Relaxed structures from a DFT study of Hf(MeCp)2Me(OMe) adsorbed on Ru(0001), with a full layer of H in fcc hollows

They can include metastable forms and reference structures, such as a clean host or a free molecule. Learned potentials proposed many of the starting structures, and made any amorphous part.

A slab (C14H45HfORu100), relaxed in r2SCAN+rVV10 with the first 50 atoms held:
161
Lattice="13.485 0 0 -6.7425 11.6784 0 0 0 31" pbc="T T F"
Ru 0 1.557 5
Ru 2.697 1.557 5
Ru 5.394 1.557 5
Ru 8.091 1.557 5
Ru 10.788 1.557 5
Ru -1.349 3.893 5
Ru 1.349 3.893 5
Ru 4.045 3.893 5
Ru 6.742 3.893 5
Ru 9.44 3.893 5
Ru -2.697 6.229 5
Ru 0 6.229 5
Ru 2.697 6.229 5
Ru 5.394 6.229 5
Ru 8.091 6.229 5
Ru -4.045 8.564 5
Ru -1.349 8.564 5
Ru 1.349 8.564 5
Ru 4.045 8.564 5
Ru 6.742 8.564 5
Ru -5.394 10.9 5
Ru -2.697 10.9 5
Ru 0 10.9 5
Ru 2.697 10.9 5
Ru 5.394 10.9 5
Ru 1.349 0.779 7.126
Ru 4.045 0.779 7.126
Ru 6.742 0.779 7.126
Ru 9.44 0.779 7.126
Ru 12.136 0.779 7.126
Ru 0 3.114 7.126
Ru 2.697 3.114 7.126
Ru 5.394 3.114 7.126
Ru 8.091 3.114 7.126
Ru 10.788 3.114 7.126
Ru -1.349 5.45 7.126
Ru 1.349 5.45 7.126
Ru 4.045 5.45 7.126
Ru 6.742 5.45 7.126
Ru 9.44 5.45 7.126
Ru -2.697 7.786 7.126
Ru 0 7.786 7.126
Ru 2.697 7.786 7.126
Ru 5.394 7.786 7.126
Ru 8.091 7.786 7.126
Ru -4.045 10.121 7.126
Ru -1.349 10.121 7.126
Ru 1.349 10.121 7.126
Ru 4.045 10.121 7.126
Ru 6.742 10.121 7.126
Ru 0.002 1.556 9.236
Ru 2.701 1.555 9.234
Ru 5.397 1.555 9.232
Ru 8.093 1.555 9.233
Ru 10.79 1.555 9.234
Ru -1.346 3.891 9.235
Ru 1.351 3.891 9.235
Ru 4.048 3.891 9.236
Ru 6.745 3.891 9.238
Ru 9.443 3.891 9.235
Ru -2.694 6.228 9.233
Ru 0.003 6.227 9.235
Ru 2.7 6.228 9.233
Ru 5.397 6.226 9.237
Ru 8.092 6.226 9.236
Ru -4.042 8.562 9.233
Ru -1.346 8.562 9.236
Ru 1.351 8.563 9.236
Ru 4.047 8.562 9.233
Ru 6.745 8.563 9.236
Ru -5.391 10.898 9.234
Ru -2.694 10.899 9.233
Ru 0.003 10.898 9.236
Ru 2.7 10.898 9.235
Ru 5.396 10.898 9.235
Ru 1.349 0.779 11.346
Ru 4.046 0.778 11.346
Ru 6.743 0.78 11.346
Ru 9.44 0.778 11.347
Ru 12.137 0.779 11.347
Ru 0 3.114 11.346
Ru 2.698 3.114 11.347
Ru 5.393 3.113 11.347
Ru 8.092 3.112 11.346
Ru 10.789 3.113 11.346
Ru 1.349 5.45 11.347
Ru 4.045 5.448 11.346
Ru 9.441 5.449 11.347
Ru -1.348 5.45 11.347
Ru 6.742 5.451 11.35
Ru -2.698 7.784 11.346
Ru 0 7.785 11.348
Ru 2.698 7.784 11.348
Ru 5.395 7.786 11.347
Ru 8.09 7.784 11.348
Ru -4.044 10.122 11.344
Ru -1.348 10.121 11.347
Ru 1.348 10.121 11.347
Ru 4.045 10.122 11.348
Ru 6.742 10.121 11.342
H 0.001 0.018 12.374
H 2.693 -0.001 12.38
H 5.393 0.001 12.38
H 8.089 0.001 12.38
H 1.348 2.335 12.38
H 4.045 2.335 12.381
H 6.743 2.345 12.383
H 9.438 2.335 12.381
H 12.135 2.335 12.381
H 5.364 4.649 12.367
H -2.697 4.674 12.379
H -0.002 4.673 12.38
H 2.695 4.672 12.381
H 8.122 4.654 12.367
H -1.348 7.006 12.381
H 1.348 7.008 12.382
H 4.049 7.007 12.379
H 9.429 6.999 12.378
H 6.739 7.05 12.373
H -5.378 9.332 12.361
H -0.002 9.343 12.383
H 2.697 9.343 12.382
H 5.383 9.335 12.375
H -2.698 9.35 12.375
H 4.046 11.677 12.383
H 6.968 5.466 14.098
H 6.682 10.117 14.254
H 5.359 6.088 14.488
H -3.448 8.28 14.52
H 9.39 5.52 14.556
H -5.091 10.302 14.666
H 4.557 8.372 14.816
C 6.257 5.633 14.917
C 7.435 9.908 15.026
H 5.974 4.647 15.3
H -1.939 7.815 15.308
O 7.519 8.544 15.274
C -2.987 8.075 15.487
C 9.32 5.774 15.605
C 4.268 8.764 15.796
H 4.486 9.832 15.8
H 3.186 8.639 15.886
H 7.152 10.468 15.927
H -3.01 8.995 16.073
C -3.693 6.966 16.191
Hf 7.242 7.001 16.418
H 8.292 3.993 16.472
C 8.739 4.965 16.62
H 4.241 5.975 16.738
C 4.983 8.064 16.908
C 4.875 6.69 17.239
C 9.45 6.918 17.567
C 8.837 5.663 17.835
C 5.922 8.631 17.803
H 6.239 9.664 17.806
C 5.738 6.415 18.325
H -3.806 7.684 18.294
C 6.392 7.62 18.673
H 8.487 5.322 18.797
H 5.869 5.455 18.801
H 7.111 7.75 19.467

A slab (C14H45HfORu100), relaxed in r2SCAN+rVV10 with the first 50 atoms held:
161
Lattice="13.485 0 0 -6.7425 11.6784 0 0 0 31" pbc="T T F"
Ru 0 1.557 5
Ru 2.697 1.557 5
Ru 5.394 1.557 5
Ru 8.091 1.557 5
Ru 10.788 1.557 5
Ru -1.349 3.893 5
Ru 1.349 3.893 5
Ru 4.045 3.893 5
Ru 6.742 3.893 5
Ru 9.44 3.893 5
Ru -2.697 6.229 5
Ru 0 6.229 5
Ru 2.697 6.229 5
Ru 5.394 6.229 5
Ru 8.091 6.229 5
Ru -4.045 8.564 5
Ru -1.349 8.564 5
Ru 1.349 8.564 5
Ru 4.045 8.564 5
Ru 6.742 8.564 5
Ru -5.394 10.9 5
Ru -2.697 10.9 5
Ru 0 10.9 5
Ru 2.697 10.9 5
Ru 5.394 10.9 5
Ru 1.349 0.779 7.126
Ru 4.045 0.779 7.126
Ru 6.742 0.779 7.126
Ru 9.44 0.779 7.126
Ru 12.136 0.779 7.126
Ru 0 3.114 7.126
Ru 2.697 3.114 7.126
Ru 5.394 3.114 7.126
Ru 8.091 3.114 7.126
Ru 10.788 3.114 7.126
Ru -1.349 5.45 7.126
Ru 1.349 5.45 7.126
Ru 4.045 5.45 7.126
Ru 6.742 5.45 7.126
Ru 9.44 5.45 7.126
Ru -2.697 7.786 7.126
Ru 0 7.786 7.126
Ru 2.697 7.786 7.126
Ru 5.394 7.786 7.126
Ru 8.091 7.786 7.126
Ru -4.045 10.121 7.126
Ru -1.349 10.121 7.126
Ru 1.349 10.121 7.126
Ru 4.045 10.121 7.126
Ru 6.742 10.121 7.126
Ru 0.003 1.555 9.235
Ru 2.7 1.555 9.236
Ru 5.397 1.555 9.236
Ru 8.094 1.555 9.236
Ru 10.791 1.556 9.236
Ru -1.346 3.891 9.234
Ru 1.351 3.891 9.235
Ru 4.048 3.891 9.236
Ru 6.745 3.891 9.233
Ru 9.442 3.89 9.232
Ru -2.694 6.227 9.237
Ru 0.002 6.227 9.235
Ru 2.7 6.227 9.235
Ru 5.396 6.227 9.235
Ru 8.094 6.228 9.236
Ru -4.043 8.562 9.238
Ru -1.346 8.563 9.234
Ru 1.352 8.563 9.235
Ru 4.048 8.563 9.233
Ru 6.745 8.562 9.237
Ru -5.391 10.899 9.235
Ru -2.694 10.898 9.231
Ru 0.003 10.899 9.235
Ru 2.7 10.899 9.234
Ru 5.396 10.898 9.233
Ru 1.348 0.778 11.348
Ru 4.046 0.778 11.347
Ru 6.743 0.778 11.348
Ru 9.44 0.778 11.347
Ru 12.137 0.778 11.347
Ru 0 3.114 11.347
Ru 2.697 3.114 11.347
Ru 5.394 3.114 11.347
Ru 8.091 3.114 11.346
Ru 10.788 3.113 11.347
Ru 1.348 5.449 11.348
Ru 4.046 5.449 11.346
Ru 9.44 5.45 11.346
Ru -1.348 5.45 11.346
Ru 6.741 5.45 11.347
Ru -2.697 7.787 11.349
Ru 0.001 7.783 11.344
Ru 2.697 7.786 11.347
Ru 5.394 7.786 11.346
Ru 8.091 7.783 11.348
Ru -4.042 10.121 11.347
Ru -1.353 10.122 11.345
Ru 1.351 10.123 11.345
Ru 4.047 10.121 11.346
Ru 6.74 10.123 11.344
H 0 0.001 12.382
H 2.694 0.002 12.38
H 5.393 0 12.383
H 10.788 0 12.38
H 1.347 2.336 12.381
H 4.045 2.334 12.381
H 6.743 2.336 12.381
H 9.439 2.337 12.381
H 12.134 2.338 12.381
H 0.004 4.67 12.38
H 2.695 4.672 12.381
H 5.395 4.672 12.381
H 8.087 4.678 12.378
H 10.782 4.668 12.375
H -4.018 6.988 12.369
H -1.356 7.003 12.371
H 1.354 7.004 12.379
H 4.043 7.01 12.38
H 6.712 6.992 12.373
H -2.701 9.341 12.388
H 2.693 9.343 12.381
H 5.398 9.339 12.383
H -5.394 9.373 12.354
H 0.003 9.358 12.357
H 1.347 11.677 12.382
H 8.225 7.495 14.131
H -0.284 7.903 14.263
H -1.469 5.559 14.489
H -5.201 9.216 14.545
H 9.204 5.218 14.558
H -0.809 9.531 14.723
H -3.06 10.581 14.726
C 8.177 8.209 14.962
C -0.814 8.477 15.035
O -2.111 8.001 15.196
H -1.382 3.987 15.284
H 7.169 8.138 15.386
H 2.806 0.206 15.518
C -1.493 5.061 15.461
C 9.428 5.376 15.604
C -3.142 11.149 15.659
H 4.54 0.009 15.796
H -0.628 5.399 16.034
H -0.235 8.391 15.963
C -2.769 5.349 16.177
Hf -3.626 7.756 16.392
H 7.411 5.729 16.49
C 8.479 5.648 16.627
H -5.651 10.181 16.847
C -3.432 10.26 16.827
C -4.714 9.859 17.275
C -2.917 5.665 17.551
H -1.411 9.698 17.563
C -2.484 9.61 17.654
C 9.181 5.81 17.833
H -2.111 5.72 18.27
C -4.561 8.97 18.362
C -3.172 8.811 18.596
H 8.751 6.025 18.799
H 8.125 8.507 18.92
H -2.721 8.205 19.367

A slab (C14H45HfORu100), relaxed in r2SCAN+rVV10 with the first 50 atoms held:
161
Lattice="13.485 0 0 -6.7425 11.6784 0 0 0 31" pbc="T T F"
Ru 0 1.557 5
Ru 2.697 1.557 5
Ru 5.394 1.557 5
Ru 8.091 1.557 5
Ru 10.788 1.557 5
Ru -1.349 3.893 5
Ru 1.349 3.893 5
Ru 4.045 3.893 5
Ru 6.742 3.893 5
Ru 9.44 3.893 5
Ru -2.697 6.229 5
Ru 0 6.229 5
Ru 2.697 6.229 5
Ru 5.394 6.229 5
Ru 8.091 6.229 5
Ru -4.045 8.564 5
Ru -1.349 8.564 5
Ru 1.349 8.564 5
Ru 4.045 8.564 5
Ru 6.742 8.564 5
Ru -5.394 10.9 5
Ru -2.697 10.9 5
Ru 0 10.9 5
Ru 2.697 10.9 5
Ru 5.394 10.9 5
Ru 1.349 0.779 7.126
Ru 4.045 0.779 7.126
Ru 6.742 0.779 7.126
Ru 9.44 0.779 7.126
Ru 12.136 0.779 7.126
Ru 0 3.114 7.126
Ru 2.697 3.114 7.126
Ru 5.394 3.114 7.126
Ru 8.091 3.114 7.126
Ru 10.788 3.114 7.126
Ru -1.349 5.45 7.126
Ru 1.349 5.45 7.126
Ru 4.045 5.45 7.126
Ru 6.742 5.45 7.126
Ru 9.44 5.45 7.126
Ru -2.697 7.786 7.126
Ru 0 7.786 7.126
Ru 2.697 7.786 7.126
Ru 5.394 7.786 7.126
Ru 8.091 7.786 7.126
Ru -4.045 10.121 7.126
Ru -1.349 10.121 7.126
Ru 1.349 10.121 7.126
Ru 4.045 10.121 7.126
Ru 6.742 10.121 7.126
Ru 0.002 1.556 9.235
Ru 2.7 1.555 9.236
Ru 5.397 1.556 9.233
Ru 8.094 1.556 9.236
Ru 10.791 1.556 9.235
Ru -1.347 3.891 9.233
Ru 1.351 3.891 9.235
Ru 4.049 3.891 9.234
Ru 6.746 3.891 9.236
Ru 9.442 3.89 9.233
Ru -2.694 6.228 9.237
Ru 0.003 6.227 9.235
Ru 2.7 6.227 9.236
Ru 5.397 6.227 9.236
Ru 8.094 6.227 9.236
Ru -4.043 8.562 9.235
Ru -1.347 8.561 9.236
Ru 1.351 8.563 9.235
Ru 4.048 8.563 9.236
Ru 6.746 8.563 9.233
Ru -5.393 10.898 9.234
Ru -2.694 10.899 9.235
Ru 0.004 10.899 9.232
Ru 2.7 10.898 9.236
Ru 5.396 10.898 9.235
Ru 1.349 0.777 11.342
Ru 4.046 0.778 11.345
Ru 6.744 0.778 11.346
Ru 9.44 0.778 11.347
Ru 12.136 0.779 11.347
Ru 0 3.114 11.346
Ru 2.698 3.115 11.347
Ru 5.394 3.113 11.347
Ru 8.091 3.114 11.347
Ru 10.788 3.115 11.346
Ru 1.349 5.45 11.347
Ru 4.046 5.449 11.347
Ru 6.744 5.45 11.348
Ru 9.439 5.45 11.347
Ru -1.349 5.45 11.348
Ru -2.696 7.785 11.347
Ru 0 7.784 11.348
Ru 2.698 7.785 11.347
Ru 5.395 7.785 11.348
Ru 8.09 7.786 11.346
Ru -4.046 10.124 11.344
Ru -1.349 10.121 11.344
Ru 1.35 10.122 11.346
Ru 4.045 10.121 11.348
Ru 6.745 10.119 11.349
H 8.088 0.001 12.383
H 10.788 0.002 12.382
H -1.346 2.334 12.382
H 4.042 2.335 12.381
H 6.741 2.336 12.38
H 9.439 2.337 12.38
H 1.346 2.354 12.369
H -2.698 4.677 12.382
H -0.002 4.67 12.38
H 2.697 4.671 12.381
H 5.393 4.671 12.38
H 8.09 4.673 12.382
H -1.335 6.999 12.38
H 1.347 7.009 12.381
H 4.045 7.008 12.38
H 6.74 7.007 12.383
H 9.425 6.988 12.364
H -0.002 9.339 12.373
H 2.695 9.344 12.381
H 5.394 9.342 12.381
H -5.391 9.351 12.381
H -2.694 9.375 12.363
H -4.03 11.672 12.367
H -1.348 11.672 12.373
H 6.726 11.668 12.372
H 1.235 0.625 14.217
H -2.831 8.213 14.199
H -4.571 8.078 14.484
H -0.883 9.808 14.545
H 5 0.819 14.608
H 2.642 1.607 14.655
H 6.985 9.752 14.802
C 1.992 0.792 14.996
C -3.594 8.116 14.979
O -4.019 11.311 15.224
H 6.515 1.181 15.434
H -3.438 7.144 15.46
C 5.484 0.848 15.585
C -1.067 9.946 15.602
C 6.547 9.967 15.782
H 6.23 11.01 15.778
H 1.468 1.128 15.9
H 5.655 9.344 15.882
H 4.975 1.597 16.194
C -1.287 11.185 16.237
H -1.014 7.858 16.386
Hf -3.477 9.867 16.405
C -1.139 8.914 16.576
H 7.877 7.517 16.712
C 7.515 9.701 16.891
C 8.085 8.447 17.217
C -1.556 10.912 17.602
H 1.096 0.028 17.799
C -1.424 9.51 17.816
C -5.423 10.649 17.791
C -4.513 8.618 18.305
H -1.762 11.655 18.359
C -4.526 9.987 18.661
H -3.933 7.84 18.778
H -1.547 8.999 18.758
H -3.962 10.445 19.459

A slab (C14H45HfORu100), relaxed in r2SCAN+rVV10 with the first 50 atoms held:
161
Lattice="13.485 0 0 -6.7425 11.6784 0 0 0 31" pbc="T T F"
Ru 0 1.557 5
Ru 2.697 1.557 5
Ru 5.394 1.557 5
Ru 8.091 1.557 5
Ru 10.788 1.557 5
Ru -1.349 3.893 5
Ru 1.349 3.893 5
Ru 4.045 3.893 5
Ru 6.742 3.893 5
Ru 9.44 3.893 5
Ru -2.697 6.229 5
Ru 0 6.229 5
Ru 2.697 6.229 5
Ru 5.394 6.229 5
Ru 8.091 6.229 5
Ru -4.045 8.564 5
Ru -1.349 8.564 5
Ru 1.349 8.564 5
Ru 4.045 8.564 5
Ru 6.742 8.564 5
Ru -5.394 10.9 5
Ru -2.697 10.9 5
Ru 0 10.9 5
Ru 2.697 10.9 5
Ru 5.394 10.9 5
Ru 1.349 0.779 7.126
Ru 4.045 0.779 7.126
Ru 6.742 0.779 7.126
Ru 9.44 0.779 7.126
Ru 12.136 0.779 7.126
Ru 0 3.114 7.126
Ru 2.697 3.114 7.126
Ru 5.394 3.114 7.126
Ru 8.091 3.114 7.126
Ru 10.788 3.114 7.126
Ru -1.349 5.45 7.126
Ru 1.349 5.45 7.126
Ru 4.045 5.45 7.126
Ru 6.742 5.45 7.126
Ru 9.44 5.45 7.126
Ru -2.697 7.786 7.126
Ru 0 7.786 7.126
Ru 2.697 7.786 7.126
Ru 5.394 7.786 7.126
Ru 8.091 7.786 7.126
Ru -4.045 10.121 7.126
Ru -1.349 10.121 7.126
Ru 1.349 10.121 7.126
Ru 4.045 10.121 7.126
Ru 6.742 10.121 7.126
Ru 0.002 1.555 9.235
Ru 2.699 1.556 9.233
Ru 5.396 1.556 9.233
Ru 8.095 1.555 9.234
Ru 10.791 1.555 9.236
Ru -1.346 3.891 9.235
Ru 1.351 3.891 9.235
Ru 4.048 3.891 9.235
Ru 6.745 3.891 9.234
Ru 9.443 3.892 9.235
Ru -2.694 6.227 9.234
Ru 0.003 6.226 9.234
Ru 2.7 6.227 9.236
Ru 5.396 6.227 9.235
Ru 8.094 6.227 9.235
Ru -4.043 8.562 9.236
Ru -1.346 8.562 9.235
Ru 1.352 8.562 9.235
Ru 4.048 8.562 9.235
Ru 6.745 8.563 9.236
Ru -5.391 10.898 9.235
Ru -2.694 10.898 9.234
Ru 0.003 10.898 9.233
Ru 2.7 10.898 9.234
Ru 5.397 10.898 9.236
Ru 1.349 0.778 11.347
Ru 4.045 0.779 11.344
Ru 6.744 0.78 11.345
Ru 9.439 0.779 11.346
Ru 12.137 0.778 11.347
Ru 0 3.114 11.347
Ru 2.696 3.115 11.347
Ru 5.395 3.115 11.344
Ru 8.092 3.113 11.344
Ru 10.789 3.115 11.348
Ru -1.349 5.45 11.347
Ru 1.349 5.449 11.347
Ru 4.046 5.449 11.348
Ru 6.742 5.45 11.346
Ru 9.441 5.45 11.347
Ru -2.696 7.787 11.348
Ru 0 7.783 11.347
Ru 2.697 7.785 11.348
Ru 5.394 7.785 11.347
Ru 8.092 7.785 11.348
Ru -4.044 10.119 11.347
Ru -1.351 10.119 11.341
Ru 1.35 10.12 11.346
Ru 4.046 10.121 11.347
Ru 6.743 10.121 11.347
H 0.001 0.002 12.381
H 2.695 0.001 12.376
H 5.392 0.017 12.362
H 8.075 0.001 12.372
H 1.348 2.337 12.381
H 4.039 2.333 12.375
H 6.742 2.328 12.373
H 9.446 2.34 12.374
H 12.134 2.336 12.382
H -0.002 4.672 12.38
H 2.697 4.67 12.382
H 5.397 4.673 12.381
H 8.089 4.68 12.37
H 10.785 4.671 12.382
H -4.046 7.007 12.381
H -1.348 7.009 12.382
H 1.347 7.007 12.381
H 4.044 7.007 12.381
H 6.741 7.006 12.381
H -5.394 9.343 12.381
H -2.701 9.342 12.383
H 0.01 9.331 12.366
H 2.697 9.346 12.382
H 5.392 9.343 12.381
H 4.051 11.673 12.378
H -0.406 10.562 14.231
H 5.366 2.798 14.371
H 8.147 3.019 14.423
H 4.07 0.302 14.527
H 9.51 0.767 14.524
H 1.975 10.866 14.677
H 8.051 4.668 15.039
C -1.003 10.63 15.129
C 9.074 0.06 15.245
C 8.035 3.614 15.332
C -2.183 11.394 15.291
C 5.54 2.894 15.434
H 0.913 8.753 15.69
H 3.134 11.403 15.914
O 8.055 0.656 15.967
C 6.766 3.279 16.039
H 8.902 3.423 15.964
H 3.537 2.445 16.306
C -0.689 10.006 16.359
C 4.569 2.722 16.456
C 0.487 9.122 16.625
C -2.61 11.24 16.633
Hf 6.27 0.857 16.683
H 3.256 0.006 17.079
H 0.197 8.259 17.226
H 1.28 9.645 17.166
C -1.687 10.393 17.287
C 6.56 3.269 17.433
C 5.204 2.932 17.693
H 7.313 3.478 18.177
H -1.73 10.09 18.321
H 4.75 2.844 18.668
C 6.822 0.489 18.838
H 0.511 11.17 18.971
H 7.578 1.213 19.159
H 5.984 0.57 19.538

A slab (C14H45HfORu100), relaxed in r2SCAN+rVV10 with the first 50 atoms held:
161
Lattice="13.485 0 0 -6.7425 11.6784 0 0 0 31" pbc="T T F"
Ru 0 1.557 5
Ru 2.697 1.557 5
Ru 5.394 1.557 5
Ru 8.091 1.557 5
Ru 10.788 1.557 5
Ru -1.349 3.893 5
Ru 1.349 3.893 5
Ru 4.045 3.893 5
Ru 6.742 3.893 5
Ru 9.44 3.893 5
Ru -2.697 6.229 5
Ru 0 6.229 5
Ru 2.697 6.229 5
Ru 5.394 6.229 5
Ru 8.091 6.229 5
Ru -4.045 8.564 5
Ru -1.349 8.564 5
Ru 1.349 8.564 5
Ru 4.045 8.564 5
Ru 6.742 8.564 5
Ru -5.394 10.9 5
Ru -2.697 10.9 5
Ru 0 10.9 5
Ru 2.697 10.9 5
Ru 5.394 10.9 5
Ru 1.349 0.779 7.126
Ru 4.045 0.779 7.126
Ru 6.742 0.779 7.126
Ru 9.44 0.779 7.126
Ru 12.136 0.779 7.126
Ru 0 3.114 7.126
Ru 2.697 3.114 7.126
Ru 5.394 3.114 7.126
Ru 8.091 3.114 7.126
Ru 10.788 3.114 7.126
Ru -1.349 5.45 7.126
Ru 1.349 5.45 7.126
Ru 4.045 5.45 7.126
Ru 6.742 5.45 7.126
Ru 9.44 5.45 7.126
Ru -2.697 7.786 7.126
Ru 0 7.786 7.126
Ru 2.697 7.786 7.126
Ru 5.394 7.786 7.126
Ru 8.091 7.786 7.126
Ru -4.045 10.121 7.126
Ru -1.349 10.121 7.126
Ru 1.349 10.121 7.126
Ru 4.045 10.121 7.126
Ru 6.742 10.121 7.126
Ru 0.004 1.559 9.227
Ru 2.698 1.556 9.239
Ru 5.395 1.555 9.238
Ru 8.095 1.556 9.236
Ru 10.792 1.556 9.235
Ru -1.346 3.892 9.234
Ru 1.352 3.892 9.235
Ru 4.048 3.891 9.239
Ru 6.745 3.891 9.237
Ru 9.443 3.891 9.237
Ru -2.693 6.227 9.238
Ru 0.003 6.227 9.237
Ru 2.7 6.227 9.236
Ru 5.397 6.228 9.24
Ru 8.094 6.228 9.239
Ru -4.042 8.561 9.237
Ru -1.347 8.563 9.238
Ru 1.352 8.561 9.236
Ru 4.048 8.561 9.234
Ru 6.744 8.564 9.238
Ru -5.388 10.897 9.229
Ru -2.693 10.898 9.237
Ru 0.003 10.897 9.235
Ru 2.699 10.898 9.233
Ru 5.394 10.896 9.225
Ru 1.329 0.765 11.315
Ru 4.046 0.782 11.35
Ru 6.74 0.776 11.346
Ru 9.442 0.78 11.344
Ru 12.156 0.767 11.306
Ru 0.003 3.093 11.35
Ru 5.394 3.113 11.349
Ru 8.092 3.117 11.345
Ru 10.785 3.113 11.348
Ru 1.35 5.45 11.348
Ru 4.045 5.45 11.35
Ru 6.743 5.45 11.35
Ru -1.348 5.451 11.348
Ru -2.697 7.785 11.35
Ru 2.699 7.782 11.348
Ru 8.089 7.783 11.349
Ru -1.347 10.121 11.35
Ru 1.347 10.12 11.343
Ru 4.066 10.131 11.348
Ru 6.746 10.145 11.315
Ru 2.702 3.114 11.35
Ru 9.441 5.451 11.351
Ru 0.001 7.785 11.352
Ru 5.397 7.781 11.351
Ru -4.064 10.132 11.352
H 5.394 0 12.388
H -1.335 2.327 12.37
H 1.33 2.324 12.38
H 4.041 2.336 12.389
H 6.743 2.334 12.378
H 9.453 2.333 12.375
H -2.694 4.67 12.383
H 0 4.66 12.375
H 2.694 4.67 12.386
H 5.392 4.67 12.384
H 8.094 4.67 12.387
H -4.046 7.009 12.387
H -1.343 7.008 12.387
H 1.347 7.011 12.387
H 4.045 7.013 12.388
H 6.739 7.011 12.39
H -2.704 9.348 12.376
H 0.001 9.338 12.386
H 2.713 9.344 12.363
H -5.404 9.37 12.383
H 5.402 9.37 12.377
H -4.069 11.673 12.382
H 1.352 11.676 12.369
H 4.057 11.663 12.374
H 6.518 11.207 13.986
H 11.978 0.67 14.309
H 7.76 1.036 14.389
H 0.156 1.235 14.374
H 1.854 10.331 14.397
H 8.577 2.594 14.541
C 13.006 0.385 14.611
H 4.54 9.444 14.625
H -1.115 3.576 14.775
H 10.623 3.718 14.926
C 8.384 1.644 15.047
H 1.45 8.839 15.222
O 9.592 0.978 15.323
C 1.742 9.88 15.384
C -1.923 3.791 15.476
H 13.191 0.096 15.661
C 4.307 9.698 15.652
H -1.809 4.833 15.79
H 0.93 10.384 15.909
H 7.842 1.835 15.98
C 3.012 9.939 16.156
Hf 11.068 0.42 16.375
H 0.226 2.217 16.732
C 11.589 2.877 16.658
H 6.302 9.605 16.665
C 5.239 9.788 16.734
C -0.767 2.169 17.155
H 9.492 2.913 17.387
C 10.504 2.553 17.509
C 3.157 10.281 17.529
C 4.528 10.131 17.893
H 2.343 10.519 18.201
C 12.334 1.41 18.28
C 10.947 1.634 18.493
H 12.979 0.779 18.872
H 4.942 10.277 18.878
H 10.35 1.214 19.288
